Relaxed structures: SrCaAuN

Films of SrCaAuN were cut with (001) or (110) faces. Each has the bulk's composition, and bare surfaces. Indices refer to the conventional cell of the ordered crystal (Cmcm). The in-plane lattice was held at the bulk's, and all atoms relaxed.

SrCaAuN (Cmcm), relaxed in PBEsol (our DFT code):
{"group": "Cmcm", "cell": {"a": 3.675, "b": 18.688, "c": 4.89}, "sites": [["Au", "4c", 0, 0.4598, 0.75], ["Ca", "4c", 0, 0.2816, 0.75], ["N", "4c", 0, 0.3021, 0.25], ["Sr", "4c", 0, 0.1035, 0.75]]}

SrCaAuN (Cmcm), relaxed in PBEsol+D3(BJ) (SIESTA):
{"group": "Cmcm", "cell": {"a": 3.595, "b": 18.417, "c": 4.863}, "sites": [["Au", "4c", 0, 0.4572, 0.75], ["Ca", "4c", 0, 0.2831, 0.75], ["N", "4c", 0, 0.3023, 0.25], ["Sr", "4c", 0, 0.1028, 0.75]]}

The (001) surface of SrCaAuN (Cmcm), 9.8 Å film, relaxed in r2SCAN (our DFT code):
16
Lattice="3.7048 0 0 -1.8524 9.4718 0 0 0 20.3533" pbc="T T F"
Sr 1.852 7.509 6.444
Au 1.852 0.9 6.477
Ca 1.852 4.266 6.535
N 0 5.786 6.61
Sr 0 1.968 8.901
N 1.852 3.763 8.886
Au 0 8.658 8.944
Ca 0 5.354 8.977
Au 1.852 0.814 11.409
Ca 1.852 4.118 11.377
N 0 5.709 11.467
Sr 1.852 7.504 11.452
N 1.852 3.686 13.743
Ca 0 5.205 13.818
Sr 0 1.962 13.909
Au 0 8.572 13.876

The (001) surface of SrCaAuN (Cmcm), 9.8 Å film, relaxed in PBEsol (our DFT code):
16
Lattice="3.6748 0 0 -1.8373 9.3435 0 0 0 20.3533" pbc="T T F"
Au 1.837 0.873 6.545
Sr 1.837 7.42 6.479
Ca 1.837 4.193 6.56
N 0 5.708 6.638
Sr 0 1.935 8.921
N 1.837 3.717 8.893
Ca 0 5.301 8.986
Au 0 8.56 8.957
Au 1.837 0.784 11.396
Ca 1.837 4.042 11.367
Sr 1.837 7.408 11.432
N 0 5.626 11.461
N 1.837 3.635 13.715
Ca 0 5.151 13.793
Au 0 8.471 13.808
Sr 0 1.924 13.874

The (001) surface of SrCaAuN (Cmcm), 9.8 Å film, relaxed in PBEsol+D3(BJ) (SIESTA):
16
Lattice="3.5956 0 0 -1.7978 9.2089 0 0 0 20.3533" pbc="T T F"
Au 1.798 0.904 6.503
Sr 1.798 7.333 6.458
Ca 1.798 4.096 6.562
N 0 5.625 6.623
Sr 0 1.886 8.929
N 1.798 3.652 8.902
Au 0 8.405 8.945
Ca 0 5.242 8.987
Au 1.798 0.804 11.409
Ca 1.798 3.967 11.366
Sr 1.798 7.322 11.424
N 0 5.557 11.451
N 1.798 3.583 13.731
Ca 0 5.112 13.791
Sr 0 1.876 13.895
Au 0 8.304 13.851

The (110) surface of SrCaAuN (Cmcm), 10.8 Å film, relaxed in r2SCAN (our DFT code):
24
Lattice="4.9428 0 0 0 9.6511 0 0 0 23.0141" pbc="T T F"
Sr 1.236 1.834 6.664
Ca 1.236 5.439 7.115
N 3.707 5.577 7.363
Au 3.707 0.366 7.842
Au 1.236 8.549 7.981
N 1.236 3.323 8.46
Ca 3.707 3.7 8.628
Sr 3.707 7.021 9.284
Sr 1.236 1.242 10.141
Ca 1.236 4.513 10.673
N 3.707 4.87 10.821
Au 1.236 7.804 11.373
Au 3.707 9.38 11.641
N 1.236 2.662 12.193
Ca 3.707 3.02 12.341
Sr 3.707 6.291 12.873
Sr 1.236 0.512 13.73
Ca 1.236 3.833 14.386
N 3.707 4.21 14.554
Au 3.707 8.635 15.033
Au 1.236 7.167 15.172
N 1.236 1.956 15.651
Ca 3.707 2.094 15.899
Sr 3.707 5.699 16.35

The (110) surface of SrCaAuN (Cmcm), 10.8 Å film, relaxed in PBEsol (our DFT code):
24
Lattice="4.8897 0 0 0 9.5224 0 0 0 23.0141" pbc="T T F"
Sr 1.222 1.767 6.705
Ca 1.222 5.362 7.151
N 3.667 5.499 7.406
Au 3.667 0.338 7.953
Au 1.222 8.433 8.06
N 1.222 3.27 8.471
Ca 3.667 3.621 8.649
Sr 3.667 6.92 9.325
Sr 1.222 1.225 10.154
Ca 1.222 4.472 10.674
N 3.667 4.789 10.824
Au 1.222 7.726 11.355
Au 3.667 9.229 11.659
N 1.222 2.643 12.19
Ca 3.667 2.96 12.34
Sr 3.667 6.207 12.86
Sr 1.222 0.512 13.689
Ca 1.222 3.811 14.365
N 3.667 4.162 14.543
Au 3.667 8.522 14.954
Au 1.222 7.094 15.061
N 1.222 1.934 15.608
Ca 3.667 2.07 15.863
Sr 3.667 5.666 16.309

The (110) surface of SrCaAuN (Cmcm), 10.8 Å film, relaxed in PBEsol+D3(BJ) (SIESTA):
24
Lattice="4.8629 0 0 0 9.3827 0 0 0 23.0141" pbc="T T F"
Sr 1.216 1.659 6.768
Ca 1.216 5.266 7.175
N 3.647 5.409 7.403
Au 3.647 0.35 8.172
Au 1.216 8.234 8.196
N 1.216 3.21 8.485
Ca 3.647 3.533 8.668
Sr 3.647 6.776 9.367
Sr 1.216 1.227 10.186
Ca 1.216 4.432 10.677
N 3.647 4.686 10.813
Au 1.216 7.576 11.389
Au 3.647 9.131 11.625
N 1.216 2.638 12.201
Ca 3.647 2.892 12.337
Sr 3.647 6.096 12.828
Sr 1.216 0.547 13.647
Ca 1.216 3.79 14.346
N 3.647 4.113 14.529
Au 1.216 6.974 14.842
Au 3.647 8.472 14.818
N 1.216 1.914 15.611
Ca 3.647 2.057 15.839
Sr 3.647 5.664 16.246
